Relaxed crystal structures

YNbO3 (Pca21), relaxed in r2SCAN+rVV10:
{"group": "Pca2_1", "cell": {"a": 5.727, "b": 8.496, "c": 5.21}, "sites": [["Y", "4a", 0.0011, 0.3697, 0.2], ["Nb", "4a", 0.8747, -0.0039, 0.293], ["O", "4a", 0.8722, 0.1512, -0.0354], ["O", "4a", 0.3774, 0.1551, -0.044], ["O", "4a", 0.2597, 0.5008, 0.4494]]}

YNbO3 (P21), no spin, relaxed in r2SCAN+rVV10:
{"group": "P112_1", "cell": {"a": 5.722, "b": 8.552, "c": 5.196, "gamma": 80.76}, "sites": [["Y", "2a", 0.0312, 0.3674, 0.19], ["Y", "2a", 0.5313, 0.3711, 0.7324], ["Nb", "2a", 0.8753, -0.0036, 0.3021], ["Nb", "2a", 0.3752, 0.0025, 0.3058], ["O", "2a", 0.835, 0.1588, -0.0296], ["O", "2a", 0.3377, 0.1609, -0.0308], ["O", "2a", 0.5922, 0.1478, 0.477], ["O", "2a", 0.0859, 0.1512, 0.4669], ["O", "2a", 0.2537, 0.4842, 0.4612], ["O", "2a", 0.7552, 0.4846, 0.4612]]}

LuNbO3 (P21), relaxed in r2SCAN+rVV10:
{"group": "P112_1", "cell": {"a": 5.689, "b": 8.381, "c": 5.163, "gamma": 80.74}, "sites": [["Lu", "2a", 0.03, 0.3698, 0.19], ["Lu", "2a", 0.5301, 0.374, 0.7338], ["Nb", "2a", 0.8753, -0.0038, 0.3033], ["Nb", "2a", 0.3751, 0.0026, 0.3076], ["O", "2a", 0.835, 0.1629, -0.0278], ["O", "2a", 0.337, 0.165, -0.0289], ["O", "2a", 0.5917, 0.1514, 0.48], ["O", "2a", 0.0853, 0.1549, 0.4666], ["O", "2a", 0.2544, 0.4825, 0.462], ["O", "2a", 0.7557, 0.4829, 0.4621]]}

LuNbO3 (Ima2), no spin, relaxed in r2SCAN+rVV10:
{"group": "Ima2", "cell": {"a": 5.689, "b": 16.548, "c": 5.162}, "sites": [["Lu", "4b", 0.25, 0.1852, 0.19], ["Lu", "4b", 0.25, 0.8134, 0.733], ["Nb", "4a", 0, 0, 0.3037], ["Nb", "4b", 0.25, 0.003, 0.8031], ["O", "8c", 0.9968, 0.0813, 0.97], ["O", "4b", 0.25, 0.924, 0.4781], ["O", "4b", 0.25, 0.0785, 0.4645], ["O", "8c", 0.0006, 0.2418, 0.4613]]}

LuNbO3 (Ima2), relaxed in r2SCAN+rVV10:
{"group": "Ima2", "cell": {"a": 5.689, "b": 16.55, "c": 5.162}, "sites": [["Lu", "4b", 0.25, 0.1852, 0.19], ["Lu", "4b", 0.25, 0.8134, 0.7331], ["Nb", "4a", 0, 0, 0.3035], ["Nb", "4b", 0.25, 0.003, 0.8029], ["O", "8c", 0.9969, 0.0813, 0.9698], ["O", "4b", 0.25, 0.924, 0.4779], ["O", "4b", 0.25, 0.0785, 0.4643], ["O", "8c", 0.0006, 0.2417, 0.4613]]}

LuNbO3 (Pnma), relaxed in r2SCAN+rVV10:
{"group": "Pbnm", "cell": {"a": 5.389, "b": 5.803, "c": 7.587}, "sites": [["Lu", "4c", 0.9684, 0.0865, 0.25], ["Nb", "4b", 0.5, 0, 0], ["O", "4c", 0.1615, 0.4357, 0.25], ["O", "8d", 0.6716, 0.3099, 0.0631]]}

LuNbO3 (Amm2), relaxed in r2SCAN+rVV10:
{"group": "Amm2", "cell": {"a": 5.688, "b": 16.565, "c": 5.161}, "sites": [["Lu", "4d", 0, 0.1847, 0.19], ["Lu", "4e", 0.5, 0.1874, 0.7318], ["Nb", "4c", 0.2514, 0, 0.3057], ["Nb", "2a", 0, 0, 0.801], ["Nb", "2b", 0.5, 0, 0.8095], ["O", "8f", 0.2488, 0.0811, 0.972], ["O", "4e", 0.5, 0.0769, 0.4793], ["O", "4d", 0, 0.0777, 0.4666], ["O", "8f", 0.2491, 0.2419, 0.4614]]}
